Relaxed structures from a DFT study of C2H6 adsorbed on θ-TaN(0001), with a full layer of NH in the places of the next N

They can include metastable forms and reference structures, such as a clean host or a free molecule. Learned potentials proposed many of the starting structures, and made any amorphous part.

A slab (C2H18N48Ta48), relaxed in r2SCAN+rVV10 with the first 36 atoms held:
116
Lattice="10.1499 0 0 -5.0749 8.79 0 0 0 32" pbc="T T F"
Ta 0 0 5
Ta 5.075 0 5
Ta 2.537 1.465 5
Ta 7.612 1.465 5
Ta 0 2.93 5
Ta 5.075 2.93 5
Ta -2.537 4.395 5
Ta 2.537 4.395 5
Ta 0 5.86 5
Ta 5.075 5.86 5
Ta -2.537 7.325 5
Ta 2.537 7.325 5
N 3.383 0 6.44
N 8.458 0 6.44
N 0.846 1.465 6.44
N 5.921 1.465 6.44
N -1.692 2.93 6.44
N 3.383 2.93 6.44
N 0.846 4.395 6.44
N 5.921 4.395 6.44
N -1.692 5.86 6.44
N 3.383 5.86 6.44
N -4.229 7.325 6.44
N 0.846 7.325 6.44
Ta 0 0 7.88
Ta 5.075 0 7.88
Ta 2.537 1.465 7.88
Ta 7.612 1.465 7.88
Ta 0 2.93 7.88
Ta 5.075 2.93 7.88
Ta -2.537 4.395 7.88
Ta 2.537 4.395 7.88
Ta 0 5.86 7.88
Ta 5.075 5.86 7.88
Ta -2.537 7.325 7.88
Ta 2.537 7.325 7.88
N 3.383 -0.001 9.313
N 8.458 -0.001 9.313
N 0.846 1.464 9.313
N 5.92 1.464 9.313
N -1.692 2.929 9.313
N 3.383 2.929 9.313
N 0.845 4.394 9.313
N 5.92 4.395 9.313
N -1.692 5.86 9.313
N 3.383 5.86 9.313
N -4.229 7.324 9.313
N 0.846 7.325 9.313
Ta 2.537 1.463 10.77
Ta 7.611 1.464 10.77
Ta -0.001 2.929 10.77
Ta 5.074 2.929 10.77
Ta 2.537 4.394 10.77
Ta 7.611 4.394 10.77
Ta -0.001 5.859 10.77
Ta 5.074 5.858 10.771
Ta -2.538 7.323 10.77
Ta 2.537 7.324 10.77
Ta -0.001 8.789 10.77
Ta 5.074 8.788 10.77
N 8.457 0 12.175
N 0.845 1.464 12.175
N 5.92 1.464 12.175
N -1.692 2.929 12.175
N 3.382 2.928 12.175
N 0.846 4.394 12.174
N 5.92 4.394 12.176
N -1.692 5.859 12.175
N 3.383 5.859 12.176
N 0.846 7.324 12.174
N 5.92 7.324 12.176
N -1.693 8.788 12.175
Ta 2.536 1.462 13.639
Ta 7.611 1.464 13.638
Ta -0.001 2.928 13.638
Ta 5.072 2.927 13.637
Ta 2.537 4.392 13.637
Ta 7.611 4.394 13.637
Ta 0 5.858 13.636
Ta 5.074 5.857 13.643
Ta -2.539 7.322 13.639
Ta 2.537 7.324 13.637
Ta -0.002 8.788 13.638
Ta 5.073 8.789 13.635
N 3.384 0.001 14.873
N 8.458 0.001 14.871
N 0.846 1.466 14.871
N 5.921 1.466 14.872
N -1.691 2.931 14.872
N 3.383 2.93 14.871
N 0.847 4.396 14.871
N 5.922 4.392 14.872
N -1.688 5.86 14.867
N 3.379 5.861 14.872
N -4.23 7.329 14.871
N 0.846 7.325 14.871
H 3.392 0.012 15.885
H 8.463 0.005 15.883
H 0.847 1.471 15.883
H 5.925 1.471 15.883
H -1.687 2.936 15.884
H 3.388 2.939 15.883
H 0.848 4.403 15.883
H 5.938 4.375 15.883
H -1.677 5.86 15.878
H 3.351 5.872 15.883
H 0.849 7.33 15.883
H -4.236 7.356 15.881
H 5.066 5.835 17.261
H -2.795 6.872 17.549
H -2.73 5.139 17.856
C -3.15 6.082 18.216
C 5.478 6.028 18.254
H 5.055 6.971 18.608
H 5.124 5.238 18.92
H -2.732 6.275 19.206

A slab (C2H18N48Ta48), relaxed in r2SCAN+rVV10 with the first 36 atoms held:
116
Lattice="10.1499 0 0 -5.0749 8.79 0 0 0 32" pbc="T T F"
Ta 0 0 5
Ta 5.075 0 5
Ta 2.537 1.465 5
Ta 7.612 1.465 5
Ta 0 2.93 5
Ta 5.075 2.93 5
Ta -2.537 4.395 5
Ta 2.537 4.395 5
Ta 0 5.86 5
Ta 5.075 5.86 5
Ta -2.537 7.325 5
Ta 2.537 7.325 5
N 3.383 0 6.44
N 8.458 0 6.44
N 0.846 1.465 6.44
N 5.921 1.465 6.44
N -1.692 2.93 6.44
N 3.383 2.93 6.44
N 0.846 4.395 6.44
N 5.921 4.395 6.44
N -1.692 5.86 6.44
N 3.383 5.86 6.44
N -4.229 7.325 6.44
N 0.846 7.325 6.44
Ta 0 0 7.88
Ta 5.075 0 7.88
Ta 2.537 1.465 7.88
Ta 7.612 1.465 7.88
Ta 0 2.93 7.88
Ta 5.075 2.93 7.88
Ta -2.537 4.395 7.88
Ta 2.537 4.395 7.88
Ta 0 5.86 7.88
Ta 5.075 5.86 7.88
Ta -2.537 7.325 7.88
Ta 2.537 7.325 7.88
N 3.383 -0.001 9.313
N 8.458 0 9.313
N 0.845 1.464 9.313
N 5.92 1.465 9.313
N -1.692 2.929 9.313
N 3.383 2.929 9.313
N 0.846 4.395 9.313
N 5.92 4.394 9.313
N -1.692 5.859 9.313
N 3.383 5.859 9.313
N -4.23 7.324 9.313
N 0.845 7.324 9.313
Ta 2.537 1.463 10.77
Ta 7.611 1.464 10.77
Ta -0.001 2.929 10.77
Ta 5.074 2.929 10.771
Ta 2.537 4.394 10.77
Ta 7.611 4.393 10.77
Ta -0.001 5.859 10.77
Ta 5.074 5.858 10.771
Ta -2.539 7.323 10.77
Ta 2.536 7.324 10.769
Ta -0.001 8.789 10.77
Ta 5.074 8.788 10.77
N 8.457 0 12.174
N 0.845 1.464 12.175
N 5.92 1.464 12.175
N -1.691 2.929 12.175
N 3.382 2.929 12.176
N 0.846 4.394 12.175
N 5.92 4.394 12.176
N -1.692 5.859 12.175
N 3.382 5.86 12.175
N 0.845 7.324 12.174
N 5.919 7.323 12.175
N -1.693 8.788 12.175
Ta 2.535 1.461 13.636
Ta 7.611 1.464 13.637
Ta 0 2.928 13.638
Ta 5.073 2.929 13.641
Ta 2.538 4.394 13.639
Ta 7.612 4.393 13.636
Ta -0.001 5.858 13.638
Ta 5.073 5.857 13.639
Ta -2.54 7.321 13.638
Ta 2.535 7.325 13.635
Ta -0.003 8.788 13.637
Ta 5.073 8.787 13.638
N 3.383 0 14.871
N 8.458 0.001 14.87
N 0.846 1.465 14.871
N 5.923 1.463 14.869
N -1.691 2.931 14.871
N 3.38 2.927 14.87
N 0.847 4.396 14.873
N 5.925 4.396 14.872
N -1.691 5.861 14.872
N 3.381 5.865 14.871
N -4.229 7.326 14.873
N 0.846 7.326 14.871
H 3.385 0 15.883
H 8.459 0.007 15.882
H 0.849 1.47 15.883
H 5.931 1.462 15.88
H -1.683 2.935 15.883
H 3.363 2.918 15.88
H 0.851 4.402 15.885
H 5.948 4.408 15.883
H -1.687 5.866 15.883
H 3.365 5.904 15.881
H -4.227 7.332 15.885
H 0.851 7.334 15.883
H 4.163 4.424 17.23
H 4.531 1.959 17.665
H 6.052 2.84 17.758
C 5.072 2.725 18.227
C 4.31 4.043 18.243
H 3.324 3.928 18.7
H 4.848 4.807 18.809
H 5.232 2.342 19.237

A slab (C2H18N48Ta48), relaxed in r2SCAN+rVV10 with the first 36 atoms held:
116
Lattice="10.1499 0 0 -5.0749 8.79 0 0 0 32" pbc="T T F"
Ta 0 0 5
Ta 5.075 0 5
Ta 2.537 1.465 5
Ta 7.612 1.465 5
Ta 0 2.93 5
Ta 5.075 2.93 5
Ta -2.537 4.395 5
Ta 2.537 4.395 5
Ta 0 5.86 5
Ta 5.075 5.86 5
Ta -2.537 7.325 5
Ta 2.537 7.325 5
N 3.383 0 6.44
N 8.458 0 6.44
N 0.846 1.465 6.44
N 5.921 1.465 6.44
N -1.692 2.93 6.44
N 3.383 2.93 6.44
N 0.846 4.395 6.44
N 5.921 4.395 6.44
N -1.692 5.86 6.44
N 3.383 5.86 6.44
N -4.229 7.325 6.44
N 0.846 7.325 6.44
Ta 0 0 7.88
Ta 5.075 0 7.88
Ta 2.537 1.465 7.88
Ta 7.612 1.465 7.88
Ta 0 2.93 7.88
Ta 5.075 2.93 7.88
Ta -2.537 4.395 7.88
Ta 2.537 4.395 7.88
Ta 0 5.86 7.88
Ta 5.075 5.86 7.88
Ta -2.537 7.325 7.88
Ta 2.537 7.325 7.88
N 3.383 -0.001 9.313
N 8.458 -0.001 9.313
N 0.846 1.464 9.313
N 5.92 1.464 9.313
N -1.692 2.929 9.313
N 3.383 2.93 9.313
N 0.845 4.394 9.313
N 5.92 4.395 9.313
N -1.692 5.859 9.313
N 3.383 5.86 9.313
N -4.229 7.324 9.313
N 0.845 7.325 9.313
Ta 2.537 1.464 10.77
Ta 7.611 1.463 10.77
Ta -0.001 2.928 10.77
Ta 5.074 2.929 10.77
Ta 2.536 4.394 10.77
Ta 7.611 4.393 10.77
Ta -0.001 5.859 10.77
Ta 5.074 5.859 10.77
Ta -2.538 7.323 10.77
Ta 2.536 7.324 10.771
Ta -0.001 8.789 10.771
Ta 5.074 8.788 10.77
N 0.846 1.464 12.175
N 5.92 1.464 12.175
N 3.382 2.93 12.175
N 8.458 2.928 12.175
N 0.845 4.394 12.175
N 5.92 4.394 12.175
N -1.693 5.858 12.175
N 3.382 5.86 12.176
N 0.845 7.324 12.176
N 5.921 7.324 12.174
N -1.692 8.789 12.175
N 3.384 8.789 12.175
Ta 2.538 1.464 13.638
Ta 7.611 1.462 13.638
Ta -0.001 2.927 13.638
Ta 5.072 2.929 13.636
Ta 2.535 4.395 13.638
Ta 7.61 4.391 13.638
Ta -0.002 5.857 13.636
Ta 5.073 5.858 13.638
Ta -2.538 7.322 13.636
Ta 2.535 7.325 13.64
Ta -5.074 8.788 13.635
Ta 0 8.789 13.641
N 3.381 -0.001 14.869
N 8.463 0.002 14.871
N 0.847 1.465 14.871
N 5.921 1.47 14.869
N -1.691 2.93 14.872
N 3.383 2.932 14.872
N 0.846 4.396 14.871
N 5.921 4.396 14.872
N -1.692 5.86 14.871
N 3.384 5.861 14.873
N -4.228 7.326 14.87
N 0.844 7.322 14.873
H 8.5 0.013 15.881
H 0.851 1.469 15.883
H 5.932 1.498 15.879
H -1.688 2.935 15.884
H 3.382 2.945 15.883
H 0.849 4.401 15.883
H 5.924 4.402 15.884
H -1.691 5.865 15.883
H 3.387 5.867 15.885
H -4.223 7.334 15.882
H 0.833 7.307 15.884
H -1.698 8.787 15.88
H 1.724 8.785 17.265
H 4.496 1.006 17.561
H -0.603 8.074 17.922
C 4.879 0.245 18.245
C 6.402 0.225 18.256
H 6.811 1.192 18.557
H 1.71 8.264 18.95
H 4.475 0.458 19.236

A slab (C2H18N48Ta48), relaxed in rev-vdW-DF2 with the first 36 atoms held:
116
Lattice="10.1844 0 0 -5.0922 8.8199 0 0 0 32.1088" pbc="T T F"
Ta 0 0 5.017
Ta 5.092 0 5.017
Ta 2.546 1.47 5.017
Ta 7.638 1.47 5.017
Ta 0 2.94 5.017
Ta 5.092 2.94 5.017
Ta -2.546 4.41 5.017
Ta 2.546 4.41 5.017
Ta 0 5.88 5.017
Ta 5.092 5.88 5.017
Ta -2.546 7.35 5.017
Ta 2.546 7.35 5.017
N 3.394 0 6.462
N 8.487 0 6.462
N 0.849 1.47 6.462
N 5.941 1.47 6.462
N -1.698 2.94 6.462
N 3.395 2.94 6.462
N 0.849 4.41 6.462
N 5.941 4.41 6.462
N -1.698 5.88 6.462
N 3.394 5.88 6.462
N -4.243 7.35 6.462
N 0.849 7.35 6.462
Ta 0 0 7.907
Ta 5.092 0 7.907
Ta 2.546 1.47 7.907
Ta 7.638 1.47 7.907
Ta 0 2.94 7.907
Ta 5.092 2.94 7.907
Ta -2.546 4.41 7.907
Ta 2.546 4.41 7.907
Ta 0 5.88 7.907
Ta 5.092 5.88 7.907
Ta -2.546 7.35 7.907
Ta 2.546 7.35 7.907
N 3.395 0 9.345
N 8.487 0 9.345
N 0.848 1.47 9.345
N 5.941 1.47 9.345
N -1.698 2.94 9.345
N 3.395 2.94 9.345
N 0.848 4.41 9.345
N 5.941 4.41 9.345
N -1.698 5.88 9.345
N 3.395 5.88 9.345
N -4.244 7.35 9.345
N 0.848 7.35 9.345
Ta 10.184 -0.001 10.806
Ta 2.546 1.469 10.806
Ta 7.638 1.469 10.806
Ta -0.001 2.939 10.806
Ta 5.092 2.939 10.806
Ta 2.546 4.409 10.806
Ta 7.638 4.409 10.807
Ta -0.001 5.879 10.806
Ta 5.092 5.879 10.806
Ta -2.547 7.349 10.806
Ta 2.546 7.349 10.806
Ta -0.001 8.819 10.806
N 3.395 0 12.215
N 8.487 -0.001 12.215
N 0.848 1.47 12.215
N 5.941 1.469 12.215
N -1.698 2.94 12.217
N 3.395 2.94 12.215
N 0.849 4.41 12.216
N 5.941 4.41 12.216
N -1.698 5.88 12.217
N 3.395 5.88 12.215
N 0.849 7.349 12.215
N -4.244 7.35 12.215
Ta 10.183 0 13.683
Ta 2.546 1.469 13.682
Ta 7.637 1.468 13.68
Ta -0.001 2.939 13.682
Ta 5.092 2.938 13.681
Ta 2.547 4.409 13.68
Ta 7.638 4.409 13.686
Ta -0.001 5.878 13.682
Ta 5.092 5.88 13.681
Ta -2.548 7.349 13.681
Ta 2.545 7.348 13.682
Ta -0.001 8.818 13.683
N 3.395 0.001 14.923
N 8.488 0.001 14.922
N 0.85 1.471 14.923
N 5.941 1.47 14.922
N 3.396 2.941 14.922
N 8.488 2.937 14.921
N 0.852 4.411 14.919
N 5.938 4.411 14.923
N -1.696 5.884 14.922
N 3.396 5.881 14.922
N -4.243 7.351 14.922
N 0.85 7.351 14.923
H 3.397 0.006 15.944
H 8.49 0.005 15.944
H 0.855 1.472 15.945
H 5.944 1.476 15.944
H 3.398 2.947 15.944
H 8.491 2.92 15.941
H 0.862 4.416 15.939
H 5.913 4.416 15.944
H -1.691 5.909 15.943
H 3.398 5.884 15.944
H -4.241 7.356 15.944
H 0.855 7.358 15.945
H 7.604 4.381 17.377
H -0.251 3.451 17.804
H -0.237 5.224 17.878
C -2.163 4.331 18.394
C -0.635 4.319 18.364
H 7.623 3.424 18.872
H -2.546 5.196 18.954
H -0.212 4.273 19.378

A slab (C2H18N48Ta48), relaxed in vdW-DF2 with the first 36 atoms held:
116
Lattice="10.427 0 0 -5.2135 9.03 0 0 0 32.8736" pbc="T T F"
Ta 0 0 5.137
Ta 5.214 0 5.137
Ta 2.606 1.505 5.137
Ta 7.82 1.505 5.137
Ta 0 3.01 5.137
Ta 5.214 3.01 5.137
Ta -2.606 4.515 5.137
Ta 2.606 4.515 5.137
Ta 0 6.02 5.137
Ta 5.213 6.02 5.137
Ta -2.606 7.525 5.137
Ta 2.606 7.525 5.137
N 3.475 0 6.616
N 8.689 0 6.616
N 0.869 1.505 6.616
N 6.083 1.505 6.616
N -1.738 3.01 6.616
N 3.475 3.01 6.616
N 0.869 4.515 6.616
N 6.083 4.515 6.616
N -1.738 6.02 6.616
N 3.475 6.02 6.616
N -4.345 7.525 6.616
N 0.869 7.525 6.616
Ta 0 0 8.095
Ta 5.214 0 8.095
Ta 2.606 1.505 8.095
Ta 7.82 1.505 8.095
Ta 0 3.01 8.095
Ta 5.214 3.01 8.095
Ta -2.606 4.515 8.095
Ta 2.606 4.515 8.095
Ta 0 6.02 8.095
Ta 5.213 6.02 8.095
Ta -2.606 7.525 8.095
Ta 2.606 7.525 8.095
N 3.475 0 9.566
N 8.689 -0.001 9.566
N 0.869 1.504 9.566
N 6.082 1.504 9.566
N -1.738 3.01 9.566
N 3.475 3.01 9.566
N 0.869 4.514 9.566
N 6.082 4.514 9.566
N -1.738 6.019 9.566
N 3.475 6.02 9.566
N -4.345 7.525 9.566
N 0.869 7.525 9.566
Ta 10.426 -0.001 11.065
Ta 2.606 1.504 11.065
Ta 7.819 1.504 11.065
Ta -0.001 3.009 11.065
Ta 5.213 3.009 11.065
Ta 2.606 4.514 11.064
Ta 7.82 4.514 11.065
Ta -0.001 6.019 11.065
Ta 5.213 6.019 11.065
Ta -2.607 7.524 11.065
Ta 2.606 7.524 11.065
Ta -0.001 9.029 11.065
N 3.475 0 12.506
N 8.689 -0.001 12.506
N 0.868 1.505 12.506
N 6.082 1.504 12.506
N -1.738 3.009 12.507
N 3.476 3.009 12.506
N 0.869 4.514 12.506
N 6.082 4.514 12.507
N -1.738 6.02 12.507
N 3.476 6.02 12.506
N -4.345 7.525 12.506
N 0.868 7.524 12.507
Ta 10.426 0 14.011
Ta 2.606 1.504 14.011
Ta 7.819 1.503 14.009
Ta -0.001 3.01 14.01
Ta 5.214 3.008 14.01
Ta 2.607 4.514 14.009
Ta 7.82 4.514 14.013
Ta -0.001 6.018 14.01
Ta 5.214 6.019 14.01
Ta -2.608 7.525 14.008
Ta 2.606 7.523 14.011
Ta -0.001 9.028 14.011
N 3.476 0.001 15.26
N 8.69 0.001 15.261
N 0.869 1.506 15.261
N 6.082 1.505 15.26
N -1.737 3.008 15.26
N 3.476 3.011 15.26
N 0.873 4.515 15.257
N 6.08 4.516 15.261
N -1.738 6.024 15.258
N 3.476 6.021 15.26
N -4.344 7.526 15.26
N 0.869 7.526 15.262
H 3.477 0.004 16.277
H 8.691 0.004 16.278
H 0.873 1.508 16.279
H 6.084 1.509 16.277
H 3.478 3.016 16.277
H 8.693 2.995 16.276
H 0.882 4.517 16.273
H 6.066 4.52 16.278
H -1.74 6.045 16.274
H 3.478 6.022 16.277
H -4.342 7.529 16.277
H 0.873 7.531 16.279
H 7.802 4.516 17.82
H -0.295 5.505 18.119
H -0.253 3.751 18.305
C -0.645 4.675 18.739
C -2.184 4.645 18.812
H -2.578 5.575 19.232
H 7.894 3.823 19.441
H -0.204 4.791 19.731
